Relaxed surfaces of Zr7C6Pb2 (P-3m1)

Miller indices refer to the conventional cell with roughly a = 3.4 Å, c = 24.2 Å. A slab's termination, or an adsorbate's site, needn't be the most stable one. Unless it was free, the lattice is the bulk crystal's, which may come from another functional.

A (0001) slab (6 C, 2 Pb and 7 Zr atoms), relaxed in r2SCAN:
15
Lattice="3.3564 0 0 -1.6782 2.9067 0 0 0 36.2581" pbc="T T F"
Pb 0 1.938 7.42
Zr 0 0 10.138
C 1.678 0.969 11.285
Zr 0 1.938 12.785
C 0 0 14.049
Zr 1.678 0.969 15.451
C 0 1.938 16.771
Zr 0 0 18.129
C 1.678 0.969 19.487
Zr 0 1.938 20.807
C 0 0 22.209
Zr 1.678 0.969 23.473
C 0 1.938 24.973
Zr 0 0 26.12
Pb 1.678 0.969 28.838
